Relaxed structures from a DFT study of interstitial B at the (112)[1-10] symmetric tilt grain boundary in θ-CuAl2

They can include metastable forms and reference structures, such as a clean host or a free molecule. Learned potentials proposed many of the starting structures, and made any amorphous part.

A periodic cell (Al92BCu46), relaxed in r2SCAN with the first 26 atoms held:
139
Lattice="8.4873 4.8752 0 0 9.7504 0 0 0 24.1337" pbc="T T T"
Cu 2.206 10.492 0.028
Al 5.259 6.214 0.235
Cu 5.397 8.657 0.212
Al 5.373 11.349 0.301
Al 1.018 3.475 0.866
Al 1.043 8.431 1.056
Cu 7.33 7.245 1.544
Cu 3.241 7.186 1.645
Cu 7.439 12.091 1.563
Cu 3.236 2.311 1.651
Al 3.938 4.649 1.85
Al 6.684 4.675 1.794
Al 3.839 9.618 1.832
Al 6.823 9.653 1.849
Cu 1.075 7.252 22.241
Cu 5.279 7.357 22.188
Al 4.603 9.841 22.171
Cu 5.276 12.266 22.185
Cu 1.073 2.346 22.286
Al 7.438 8.477 22.813
Al 7.352 13.242 23.09
Al 3.236 3.047 23.456
Al 3.141 7.976 23.458
Al 8.261 5.855 23.911
Al 8.46 10.733 23.936
Cu 2.489 5.522 24.067
Al 1.087 1.106 2.4
Al 1.129 5.88 2.387
Al 5.318 7.286 3.078
Al 5.349 12.122 3.072
Cu 7.453 6.037 3.733
Al 2.417 3.528 3.814
Cu 3.223 5.998 3.804
Al 2.44 8.399 3.816
Al 8.249 8.421 3.775
Cu 3.22 10.89 3.828
Cu 7.492 10.921 3.79
Al 8.257 13.321 3.756
Al 5.343 4.732 4.443
Al 5.354 9.602 4.451
Al 1.095 1.217 5.207
Al 1.112 6.078 5.21
Cu 7.468 4.837 5.815
Al 6.686 12.153 5.829
Al 3.996 2.367 5.888
Cu 3.222 4.789 5.882
Al 4.009 7.237 5.867
Al 6.709 7.263 5.858
Cu 3.237 9.678 5.882
Cu 7.469 9.691 5.852
Al 1.096 3.551 6.533
Al 1.101 8.434 6.49
Al 5.337 4.906 7.267
Al 5.367 9.742 7.285
Al 2.465 6.058 7.921
Al 8.259 6.104 7.928
Cu 3.233 8.469 7.946
Cu 7.479 8.459 7.944
Al 8.251 11.007 7.855
Cu 7.462 13.408 7.892
Cu 3.219 3.583 7.973
Al 2.455 10.929 7.966
Al 5.376 7.223 8.636
Al 5.335 12.101 8.579
Al 1.093 3.535 9.332
Al 1.096 8.757 9.262
Al 6.686 4.948 9.849
Al 6.775 9.843 9.817
Al 3.833 4.769 10.043
Al 3.993 9.689 9.977
Cu 3.243 2.312 10.118
Cu 3.229 7.298 10.071
Cu 7.378 12.287 10.076
Al 1.053 6.081 10.278
Cu 7.429 7.353 10.288
Al 1.168 1.324 11.094
Al 5.275 6.592 11.41
Al 5.339 11.558 11.402
Al 0.34 8.47 11.807
Al 0.073 4.079 11.931
Cu 6.011 9.058 11.994
Cu 6.418 4.063 12.123
Cu 2.957 5.93 12.158
Al 3.307 8.416 12.305
Al 3.138 3.222 12.363
B 0.816 6.097 12.379
Al 7.47 6.23 12.939
Al 7.355 11.035 13.334
Cu 1.056 2.534 13.625
Cu 5.219 7.438 13.736
Cu 5.252 12.34 13.733
Al 4.644 5.028 13.823
Cu 1.18 7.448 13.823
Al 1.809 9.954 13.846
Al 4.577 9.982 13.932
Al 1.783 4.966 14.029
Al 7.351 8.573 14.52
Al 7.381 13.652 14.506
Al 3.143 2.502 15.155
Al 3.194 7.36 15.295
Al 0.224 1.313 15.842
Cu 0.986 3.69 15.892
Cu 5.25 3.761 15.9
Al 6.022 6.218 15.889
Cu 1.024 8.635 15.865
Cu 5.258 8.637 15.912
Al 6.039 11.116 15.922
Al 0.228 6.21 15.952
Al 3.128 4.993 16.569
Al 3.14 9.924 16.562
Al 7.364 8.53 17.326
Al 7.372 13.427 17.311
Cu 1.007 9.803 17.942
Al 1.783 2.472 17.963
Cu 1.017 4.912 17.963
Cu 5.249 4.943 17.985
Al 1.78 7.366 17.972
Al 4.493 7.39 17.98
Cu 5.258 9.831 17.999
Al 4.476 12.264 17.983
Al 7.378 6.196 18.607
Al 7.389 11.072 18.607
Al 3.135 4.847 19.398
Al 3.132 9.741 19.377
Cu 1 1.238 20.032
Al 0.203 3.613 20.012
Cu 1.003 6.118 20.031
Al 0.213 8.503 20.018
Al 6.037 3.687 20.06
Cu 5.255 6.154 20.056
Al 6.032 8.569 20.078
Cu 5.266 11.02 20.076
Al 3.128 2.501 20.703
Al 3.131 7.396 20.691
Al 7.378 5.941 21.386
Al 7.394 10.923 21.412
Al 1.725 4.746 21.92
Al 1.761 9.659 21.927
Al 4.533 4.93 22.08

A periodic cell (Al92BCu46), relaxed in r2SCAN with the first 26 atoms held:
139
Lattice="8.4873 4.8752 0 0 9.7504 0 0 0 24.1337" pbc="T T T"
Cu 2.206 10.492 0.028
Al 5.259 6.214 0.235
Cu 5.397 8.657 0.212
Al 5.373 11.349 0.301
Al 1.018 3.475 0.866
Al 1.043 8.431 1.056
Cu 7.33 7.245 1.544
Cu 3.241 7.186 1.645
Cu 7.439 12.091 1.563
Cu 3.236 2.311 1.651
Al 3.938 4.649 1.85
Al 6.684 4.675 1.794
Al 3.839 9.618 1.832
Al 6.823 9.653 1.849
Cu 1.075 7.252 22.241
Cu 5.279 7.357 22.188
Al 4.603 9.841 22.171
Cu 5.276 12.266 22.185
Cu 1.073 2.346 22.286
Al 7.438 8.477 22.813
Al 7.352 13.242 23.09
Al 3.236 3.047 23.456
Al 3.141 7.976 23.458
Al 8.261 5.855 23.911
Al 8.46 10.733 23.936
Cu 2.489 5.522 24.067
Al 1.086 1.109 2.405
Al 1.131 5.879 2.391
Al 5.327 7.289 3.086
Al 5.345 12.122 3.074
Cu 7.455 6.032 3.743
Al 2.416 3.528 3.817
Cu 3.234 6.003 3.81
Al 2.443 8.403 3.827
Al 8.247 8.42 3.779
Cu 3.218 10.887 3.828
Cu 7.495 10.925 3.794
Al 8.26 13.322 3.766
Al 5.361 4.726 4.451
Al 5.348 9.607 4.457
Al 1.101 1.213 5.215
Al 1.115 6.09 5.223
Cu 7.491 4.825 5.841
Al 3.997 2.374 5.876
Cu 3.234 4.806 5.88
Al 3.991 7.246 5.907
Al 6.705 7.256 5.852
Cu 3.233 9.675 5.899
Cu 7.463 9.705 5.853
Al 6.709 12.155 5.865
Al 1.098 3.568 6.517
Al 1.125 8.437 6.554
Al 5.37 4.888 7.263
Al 5.336 9.768 7.277
Al 8.289 6.123 7.91
Cu 7.461 8.495 7.92
Al 2.46 10.955 7.939
Al 8.27 10.981 7.922
Cu 7.514 13.385 7.943
Cu 3.222 3.624 7.956
Al 2.436 6.055 7.964
Cu 3.229 8.49 8.023
Al 5.337 7.216 8.598
Al 5.336 12.126 8.579
Al 1.06 3.723 9.317
Al 1.109 8.588 9.412
Al 6.72 4.971 9.815
Al 6.636 9.853 9.78
Al 3.975 4.771 10.041
Cu 3.18 2.441 10.07
Cu 3.22 7.143 10.075
Cu 7.406 7.357 10.12
Al 3.676 9.746 10.144
Cu 7.361 12.224 10.137
Al 0.973 6.087 10.746
Al 1.073 1.686 11.193
Al 5.342 6.7 11.385
B 1.795 9.492 11.364
Al 5.22 11.642 11.35
Al 8.263 8.818 11.909
Cu 5.716 9.188 11.911
Al 8.446 13.5 11.896
Cu 6.072 4.264 12.044
Cu 3.032 5.883 12.197
Al 3.102 3.327 12.359
Al 3.242 8.284 12.387
Al 7.354 11.13 13.044
Al 7.354 6.21 13.246
Cu 0.97 2.602 13.632
Cu 1.064 7.36 13.687
Cu 5.251 7.505 13.739
Al 1.706 9.986 13.667
Cu 5.202 12.366 13.711
Al 1.574 4.998 13.879
Al 4.546 5.08 13.957
Al 4.452 10.024 13.976
Al 7.336 8.772 14.538
Al 7.352 13.534 14.487
Al 3.1 2.515 15.125
Al 3.135 7.384 15.176
Al 0.25 1.316 15.824
Cu 1.023 8.633 15.783
Cu 1 3.711 15.874
Cu 5.239 3.759 15.906
Al 0.219 6.218 15.884
Al 6.052 6.255 15.915
Cu 5.235 8.658 15.913
Al 6.035 11.123 15.897
Al 3.121 5.047 16.538
Al 3.124 9.932 16.536
Al 7.363 8.555 17.32
Al 7.383 13.42 17.287
Al 1.784 2.484 17.945
Cu 1.012 4.928 17.935
Al 1.767 7.37 17.931
Cu 1.005 9.796 17.904
Cu 5.254 4.957 17.97
Al 4.471 7.4 17.982
Cu 5.252 9.845 17.996
Al 4.477 12.273 17.983
Al 7.383 6.199 18.589
Al 7.383 11.083 18.604
Al 3.135 4.859 19.375
Al 3.126 9.735 19.357
Cu 1.004 1.24 20.011
Al 0.2 3.62 19.995
Cu 1.003 6.12 20.018
Al 0.216 8.504 19.998
Al 6.038 3.692 20.053
Cu 5.259 6.159 20.053
Al 6.025 8.574 20.071
Cu 5.26 11.024 20.078
Al 3.125 2.508 20.692
Al 3.129 7.396 20.686
Al 7.385 5.936 21.378
Al 7.396 10.926 21.405
Al 1.727 4.749 21.911
Al 1.757 9.659 21.922
Al 4.543 4.93 22.078

A periodic cell (Al92BCu46), relaxed in r2SCAN with the first 26 atoms held:
139
Lattice="8.4873 4.8752 0 0 9.7504 0 0 0 24.1337" pbc="T T T"
Cu 2.206 10.492 0.028
Al 5.259 6.214 0.235
Cu 5.397 8.657 0.212
Al 5.373 11.349 0.301
Al 1.018 3.475 0.866
Al 1.043 8.431 1.056
Cu 7.33 7.245 1.544
Cu 3.241 7.186 1.645
Cu 7.439 12.091 1.563
Cu 3.236 2.311 1.651
Al 3.938 4.649 1.85
Al 6.684 4.675 1.794
Al 3.839 9.618 1.832
Al 6.823 9.653 1.849
Cu 1.075 7.252 22.241
Cu 5.279 7.357 22.188
Al 4.603 9.841 22.171
Cu 5.276 12.266 22.185
Cu 1.073 2.346 22.286
Al 7.438 8.477 22.813
Al 7.352 13.242 23.09
Al 3.236 3.047 23.456
Al 3.141 7.976 23.458
Al 8.261 5.855 23.911
Al 8.46 10.733 23.936
Cu 2.489 5.522 24.067
Al 1.091 1.107 2.401
Al 1.131 5.879 2.39
Al 5.324 7.278 3.082
Al 5.347 12.104 3.071
Cu 7.457 6.022 3.727
Al 8.261 13.298 3.75
Al 2.42 3.514 3.817
Cu 3.23 5.986 3.813
Al 2.443 8.388 3.819
Al 8.252 8.407 3.773
Cu 3.22 10.876 3.831
Cu 7.495 10.903 3.791
Al 5.346 4.708 4.43
Al 5.355 9.593 4.458
Al 1.098 1.179 5.208
Al 1.114 6.048 5.216
Cu 7.472 4.787 5.803
Al 6.714 7.233 5.834
Al 6.699 12.106 5.848
Al 3.999 2.343 5.894
Cu 3.221 4.77 5.891
Al 4.001 7.214 5.888
Cu 3.239 9.656 5.89
Cu 7.476 9.671 5.862
Al 1.108 3.527 6.521
Al 1.121 8.388 6.476
Al 5.353 4.824 7.222
Al 5.358 9.731 7.29
Al 8.281 6.038 7.846
Cu 7.491 8.434 7.926
Al 8.289 10.933 7.933
Cu 7.5 13.317 7.896
Cu 3.223 3.573 7.988
Al 2.473 6.031 7.992
Cu 3.252 8.436 7.969
Al 2.451 10.902 7.977
Al 5.354 7.176 8.578
Al 5.344 12.082 8.607
Al 1.129 8.555 9.221
Al 1.101 3.631 9.334
Al 6.554 4.815 9.712
Al 6.709 9.778 9.816
Al 3.934 9.695 10.009
Cu 3.168 2.328 10.123
Al 3.868 4.776 10.09
Cu 3.276 7.252 10.123
Cu 7.475 7.271 10.066
Cu 7.448 12.153 10.149
Al 1.111 6.077 10.695
Al 1.158 1.477 11.281
B 7.516 5.705 11.413
Al 5.233 11.635 11.366
Al 5.463 6.691 11.453
Al 0.299 8.774 11.716
Al 8.434 8.816 11.865
Cu 6.35 4.096 12.117
Cu 5.942 9.245 12.057
Cu 3.145 5.995 12.256
Al 3.211 8.46 12.305
Al 3.123 3.344 12.38
Al 7.498 11.274 12.826
Al 7.388 6.3 13.444
Cu 1.136 7.502 13.629
Cu 1.052 2.639 13.662
Cu 5.239 12.381 13.72
Cu 5.223 7.545 13.752
Al 1.627 5.083 13.873
Al 4.656 5.085 13.926
Al 1.791 10.019 13.893
Al 4.494 10.051 13.956
Al 7.332 8.91 14.456
Al 7.39 13.503 14.539
Al 3.137 2.581 15.161
Al 3.151 7.412 15.169
Cu 1.036 8.645 15.843
Al 0.24 1.374 15.888
Cu 0.993 3.788 15.857
Cu 5.245 3.79 15.926
Al 0.232 6.267 15.861
Al 6.034 6.291 15.938
Cu 5.247 8.698 15.912
Al 6.049 11.161 15.915
Al 3.134 5.091 16.54
Al 3.128 9.969 16.554
Al 7.369 8.585 17.302
Al 7.381 13.46 17.31
Cu 1.013 4.957 17.938
Al 1.776 7.394 17.942
Cu 1.008 9.832 17.933
Al 1.783 2.523 17.95
Cu 5.253 4.983 17.989
Al 4.477 7.427 17.992
Cu 5.255 9.865 17.997
Al 4.475 12.296 17.984
Al 7.381 6.242 18.609
Al 7.382 11.107 18.609
Al 3.134 4.876 19.379
Al 3.127 9.752 19.375
Cu 1.006 1.26 20.025
Al 0.201 3.639 19.997
Cu 1.002 6.139 20.018
Al 0.213 8.523 20.009
Al 6.036 3.705 20.064
Cu 5.256 6.172 20.064
Al 6.028 8.587 20.075
Cu 5.258 11.038 20.079
Al 3.127 2.524 20.697
Al 3.13 7.409 20.69
Al 7.382 5.938 21.384
Al 7.394 10.927 21.409
Al 1.727 4.755 21.911
Al 1.757 9.661 21.928
Al 4.537 4.933 22.083

A periodic cell (Al92BCu46), relaxed in r2SCAN with the first 26 atoms held:
139
Lattice="8.4873 4.8752 0 0 9.7504 0 0 0 24.1337" pbc="T T T"
Cu 2.206 10.492 0.028
Al 5.259 6.214 0.235
Cu 5.397 8.657 0.212
Al 5.373 11.349 0.301
Al 1.018 3.475 0.866
Al 1.043 8.431 1.056
Cu 7.33 7.245 1.544
Cu 3.241 7.186 1.645
Cu 7.439 12.091 1.563
Cu 3.236 2.311 1.651
Al 3.938 4.649 1.85
Al 6.684 4.675 1.794
Al 3.839 9.618 1.832
Al 6.823 9.653 1.849
Cu 1.075 7.252 22.241
Cu 5.279 7.357 22.188
Al 4.603 9.841 22.171
Cu 5.276 12.266 22.185
Cu 1.073 2.346 22.286
Al 7.438 8.477 22.813
Al 7.352 13.242 23.09
Al 3.236 3.047 23.456
Al 3.141 7.976 23.458
Al 8.261 5.855 23.911
Al 8.46 10.733 23.936
Cu 2.489 5.522 24.067
Al 1.087 1.108 2.403
Al 1.133 5.877 2.385
Al 5.322 7.269 3.082
Al 5.347 12.112 3.072
Cu 7.454 6.018 3.732
Al 2.419 3.517 3.816
Cu 3.225 5.985 3.813
Al 2.434 8.385 3.817
Al 8.253 8.399 3.765
Cu 3.217 10.877 3.832
Cu 7.498 10.909 3.786
Al 8.255 13.306 3.757
Al 5.349 4.717 4.447
Al 5.345 9.587 4.435
Al 1.09 1.181 5.211
Al 1.115 6.05 5.218
Cu 7.47 4.801 5.83
Al 6.702 7.224 5.836
Cu 7.467 9.657 5.83
Al 6.693 12.116 5.832
Al 3.988 2.339 5.896
Cu 3.232 4.767 5.891
Al 3.996 7.215 5.89
Cu 3.217 9.649 5.887
Al 1.113 3.511 6.506
Al 1.1 8.406 6.513
Al 5.338 9.692 7.231
Al 5.347 4.866 7.264
Al 8.282 10.94 7.836
Al 8.269 6.043 7.93
Cu 7.498 8.418 7.9
Cu 7.468 13.326 7.905
Cu 3.227 3.565 7.989
Al 2.463 6.02 7.966
Cu 3.212 8.439 7.976
Al 2.457 10.903 7.987
Al 5.34 7.199 8.616
Al 5.335 12.062 8.569
Al 1.107 3.542 9.29
Al 1.087 8.671 9.315
Al 6.581 9.722 9.653
Al 6.648 4.892 9.81
Cu 3.283 2.318 10.132
Al 3.848 4.759 10.081
Cu 3.156 7.243 10.104
Cu 7.448 7.228 10.148
Al 3.892 9.674 10.055
Cu 7.431 12.238 10.091
Al 1.005 6.029 10.525
Al 1.215 1.333 11.062
Al 5.276 6.672 11.378
B 7.426 10.614 11.398
Al 5.391 11.61 11.457
Al 0.035 3.911 11.801
Al 0.133 8.753 11.855
Cu 5.94 9.087 11.919
Cu 6.172 4.303 12.123
Cu 2.953 5.935 12.182
Al 3.189 8.39 12.336
Al 3.112 3.303 12.362
Al 7.45 6.321 12.978
Al 7.427 11.2 13.407
Cu 1.035 2.621 13.636
Cu 1.141 7.49 13.693
Cu 5.25 7.529 13.72
Al 1.775 10.019 13.846
Cu 5.22 12.429 13.757
Al 4.536 5.122 13.925
Al 4.542 10.048 13.899
Al 1.649 5.048 13.958
Al 7.371 8.682 14.534
Al 7.375 13.718 14.468
Al 3.127 2.572 15.144
Al 3.161 7.425 15.196
Al 0.22 1.364 15.847
Cu 1.021 8.679 15.842
Cu 1.011 3.738 15.901
Cu 5.253 3.813 15.914
Al 0.245 6.271 15.911
Al 6.026 6.291 15.897
Cu 5.239 8.696 15.903
Al 6.051 11.163 15.91
Al 3.123 5.086 16.545
Al 3.134 9.974 16.543
Al 7.367 8.587 17.309
Al 7.38 13.459 17.301
Cu 1.006 9.833 17.934
Al 1.788 2.506 17.953
Cu 1.016 4.957 17.953
Cu 5.249 4.984 17.982
Al 1.78 7.406 17.959
Al 4.484 7.429 17.972
Cu 5.259 9.873 17.989
Al 4.481 12.301 17.986
Al 7.377 6.237 18.602
Al 7.385 11.113 18.615
Al 3.134 4.873 19.387
Al 3.13 9.758 19.366
Cu 1 1.262 20.024
Al 0.198 3.639 20.001
Cu 1.006 6.138 20.026
Al 0.213 8.524 20.01
Al 6.033 3.706 20.061
Cu 5.255 6.178 20.056
Al 6.026 8.589 20.072
Cu 5.258 11.036 20.078
Al 3.127 2.52 20.698
Al 3.13 7.416 20.688
Al 7.377 5.941 21.385
Al 7.394 10.924 21.408
Al 1.722 4.753 21.917
Al 1.76 9.664 21.923
Al 4.529 4.935 22.076

A periodic cell (Al92BCu46), relaxed in r2SCAN with the first 26 atoms held:
139
Lattice="8.4873 4.8752 0 0 9.7504 0 0 0 24.1337" pbc="T T T"
Cu 2.206 10.492 0.028
Al 5.259 6.214 0.235
Cu 5.397 8.657 0.212
Al 5.373 11.349 0.301
Al 1.018 3.475 0.866
Al 1.043 8.431 1.056
Cu 7.33 7.245 1.544
Cu 3.241 7.186 1.645
Cu 7.439 12.091 1.563
Cu 3.236 2.311 1.651
Al 3.938 4.649 1.85
Al 6.684 4.675 1.794
Al 3.839 9.618 1.832
Al 6.823 9.653 1.849
Cu 1.075 7.252 22.241
Cu 5.279 7.357 22.188
Al 4.603 9.841 22.171
Cu 5.276 12.266 22.185
Cu 1.073 2.346 22.286
Al 7.438 8.477 22.813
Al 7.352 13.242 23.09
Al 3.236 3.047 23.456
Al 3.141 7.976 23.458
Al 8.261 5.855 23.911
Al 8.46 10.733 23.936
Cu 2.489 5.522 24.067
Al 1.096 1.096 2.401
Al 1.139 5.876 2.382
Al 5.329 7.295 3.076
Al 5.349 12.126 3.065
Cu 7.467 6.043 3.734
Al 2.432 3.535 3.821
Cu 3.237 6.01 3.8
Al 2.443 8.41 3.823
Al 8.262 8.426 3.768
Cu 3.228 10.896 3.829
Cu 7.505 10.936 3.78
Al 8.272 13.332 3.752
Al 5.365 4.737 4.433
Al 5.361 9.614 4.447
Al 1.116 1.229 5.206
Al 1.129 6.099 5.21
Cu 7.495 4.826 5.815
Al 6.694 7.288 5.818
Cu 7.484 9.713 5.83
Al 6.726 12.151 5.847
Al 4.045 2.399 5.859
Cu 3.249 4.817 5.881
Al 4.004 7.245 5.887
Cu 3.255 9.676 5.881
Al 1.13 3.598 6.509
Al 1.135 8.424 6.543
Al 5.37 4.887 7.247
Al 5.384 9.766 7.293
Al 8.255 6.106 7.791
Cu 7.501 8.516 7.906
Al 2.574 10.952 7.867
Al 8.299 10.982 7.899
Cu 7.514 13.374 7.904
Cu 3.265 3.634 7.982
Al 2.473 6.068 7.976
Cu 3.244 8.474 7.974
Al 5.401 7.237 8.554
Al 5.364 12.113 8.585
Al 1.115 3.754 9.332
Al 1.117 8.798 9.418
B 1.132 1.315 9.464
Al 6.589 4.89 9.784
Al 6.848 9.809 9.879
Cu 7.676 7.152 10.03
Al 4.112 9.682 9.994
Cu 3.098 2.273 10.099
Al 3.836 4.808 10.11
Cu 3.186 7.294 10.104
Cu 7.501 12.246 10.078
Al 1.049 6.153 10.943
Al 5.445 6.97 11.251
Al 5.322 11.768 11.325
Al 1.248 1.239 11.536
Al 8.311 8.7 11.899
Cu 5.68 4.512 12.039
Al 8.234 13.577 11.994
Cu 5.822 9.354 12.063
Cu 3.214 6.019 12.295
Al 3.106 8.49 12.263
Al 3.13 3.319 12.37
Al 7.329 6.175 13.208
Al 7.365 11.075 13.168
Cu 1.03 7.403 13.638
Cu 0.997 2.536 13.651
Cu 5.162 7.444 13.662
Cu 5.198 12.377 13.719
Al 1.524 4.997 13.792
Al 1.691 9.891 13.949
Al 4.412 10.02 14
Al 4.397 5.043 14.15
Al 7.283 8.673 14.509
Al 7.312 13.544 14.575
Al 3.098 7.351 15.143
Al 3.101 2.506 15.171
Al 0.192 1.315 15.889
Cu 0.975 3.713 15.853
Al 0.21 6.179 15.856
Al 6.023 6.237 15.94
Cu 0.979 8.565 15.87
Cu 5.2 8.616 15.895
Al 6.026 11.089 15.917
Cu 5.236 3.717 15.965
Al 3.095 5.032 16.588
Al 3.106 9.891 16.566
Al 7.341 8.532 17.304
Al 7.358 13.401 17.355
Al 1.759 2.472 17.943
Cu 0.985 4.906 17.937
Cu 0.994 9.784 17.941
Cu 5.23 4.944 18.009
Al 1.754 7.345 17.956
Al 4.456 7.38 17.994
Cu 5.235 9.813 17.994
Al 4.455 12.245 18.005
Al 7.363 6.194 18.613
Al 7.364 11.051 18.615
Al 3.119 4.852 19.396
Al 3.118 9.726 19.378
Cu 0.992 1.237 20.026
Al 0.19 3.61 20.008
Cu 0.99 6.107 20.02
Al 0.207 8.495 20.025
Al 6.031 3.682 20.069
Cu 5.247 6.152 20.073
Al 6.018 8.564 20.073
Cu 5.248 11.012 20.08
Al 3.119 2.5 20.698
Al 3.121 7.388 20.693
Al 7.374 5.936 21.391
Al 7.387 10.927 21.41
Al 1.722 4.747 21.915
Al 1.759 9.656 21.926
Al 4.537 4.928 22.091

A periodic cell (Al92BCu46), relaxed in r2SCAN with the first 26 atoms held:
139
Lattice="8.4873 4.8752 0 0 9.7504 0 0 0 24.1337" pbc="T T T"
Cu 2.206 10.492 0.028
Al 5.259 6.214 0.235
Cu 5.397 8.657 0.212
Al 5.373 11.349 0.301
Al 1.018 3.475 0.866
Al 1.043 8.431 1.056
Cu 7.33 7.245 1.544
Cu 3.241 7.186 1.645
Cu 7.439 12.091 1.563
Cu 3.236 2.311 1.651
Al 3.938 4.649 1.85
Al 6.684 4.675 1.794
Al 3.839 9.618 1.832
Al 6.823 9.653 1.849
Cu 1.075 7.252 22.241
Cu 5.279 7.357 22.188
Al 4.603 9.841 22.171
Cu 5.276 12.266 22.185
Cu 1.073 2.346 22.286
Al 7.438 8.477 22.813
Al 7.352 13.242 23.09
Al 3.236 3.047 23.456
Al 3.141 7.976 23.458
Al 8.261 5.855 23.911
Al 8.46 10.733 23.936
Cu 2.489 5.522 24.067
Al 1.089 1.104 2.405
Al 1.141 5.876 2.385
Al 5.32 7.287 3.079
Al 5.342 12.108 3.075
Cu 7.45 6.029 3.733
Al 8.259 13.313 3.746
Al 2.432 3.518 3.832
Cu 3.233 5.99 3.819
Al 2.444 8.399 3.831
Al 8.262 8.409 3.766
Cu 3.211 10.875 3.849
Cu 7.502 10.91 3.779
Al 5.343 4.711 4.447
Al 5.338 9.611 4.463
Al 1.09 1.204 5.21
Al 1.124 6.048 5.207
Cu 7.467 4.798 5.81
Al 6.651 7.287 5.794
Cu 7.476 9.686 5.839
Al 6.681 12.118 5.811
Al 3.981 2.342 5.937
Cu 3.238 4.774 5.913
Al 3.982 7.233 5.899
Cu 3.208 9.691 5.944
Al 1.117 3.537 6.544
Al 1.109 8.385 6.464
Al 5.364 4.869 7.281
Al 5.369 9.762 7.301
Al 8.167 6.134 7.743
Cu 7.508 8.508 7.927
Al 8.293 10.962 7.895
Cu 7.463 13.291 7.873
Cu 3.215 3.576 8.019
Al 2.5 6.042 7.991
Cu 3.264 8.461 7.988
Al 2.348 10.874 8.176
Al 5.411 7.231 8.614
Al 5.372 12.099 8.625
Al 1.129 8.338 9.2
Al 1.121 3.894 9.382
B 0.47 0.628 9.659
Al 6.719 4.901 9.79
Al 6.771 9.814 9.848
Al 4.055 9.709 10.013
Cu 3.293 2.419 10.143
Al 3.957 4.839 10.102
Cu 7.641 7.232 10.076
Cu 3.274 7.269 10.13
Cu 7.449 12.215 10.212
Al 1.096 6.224 11.017
Al 1.353 1.646 11.359
Al 5.477 6.79 11.36
Al 5.307 11.691 11.391
Al 0.234 8.96 11.68
Al 8.365 8.799 11.889
Cu 5.877 9.298 12.049
Cu 6.299 4.261 12.11
Cu 3.228 6.034 12.316
Al 3.231 8.489 12.281
Al 3.218 3.41 12.397
Al 7.448 11.214 12.98
Al 7.418 6.269 13.254
Cu 1.122 7.488 13.547
Cu 1.055 2.639 13.643
Cu 5.238 7.531 13.708
Cu 5.264 12.396 13.735
Al 1.603 5.075 13.825
Al 1.757 10.005 13.83
Al 4.691 5.097 13.969
Al 4.472 10.071 13.975
Al 7.337 8.834 14.49
Al 7.401 13.569 14.481
Al 3.152 7.391 15.121
Al 3.153 2.569 15.164
Al 0.252 1.37 15.847
Cu 1.02 3.781 15.847
Al 0.25 6.259 15.839
Cu 1.039 8.64 15.789
Cu 5.276 3.793 15.93
Al 6.069 6.299 15.932
Cu 5.246 8.685 15.894
Al 6.068 11.155 15.917
Al 3.148 5.094 16.538
Al 3.138 9.951 16.539
Al 7.38 8.582 17.294
Al 7.401 13.448 17.29
Al 1.795 2.515 17.934
Cu 1.023 4.956 17.926
Al 1.779 7.391 17.924
Cu 1.017 9.826 17.903
Cu 5.266 4.982 17.989
Al 4.482 7.421 17.98
Cu 5.263 9.859 17.989
Al 4.495 12.292 17.982
Al 7.39 6.233 18.598
Al 7.39 11.106 18.6
Al 3.142 4.879 19.375
Al 3.133 9.748 19.36
Cu 1.013 1.257 20.01
Al 0.206 3.635 19.987
Cu 1.009 6.134 20.013
Al 0.224 8.521 19.992
Al 6.047 3.702 20.062
Cu 5.264 6.174 20.061
Al 6.03 8.586 20.071
Cu 5.262 11.034 20.076
Al 3.13 2.522 20.693
Al 3.134 7.412 20.687
Al 7.39 5.938 21.378
Al 7.4 10.929 21.4
Al 1.726 4.753 21.91
Al 1.762 9.661 21.919
Al 4.543 4.931 22.078
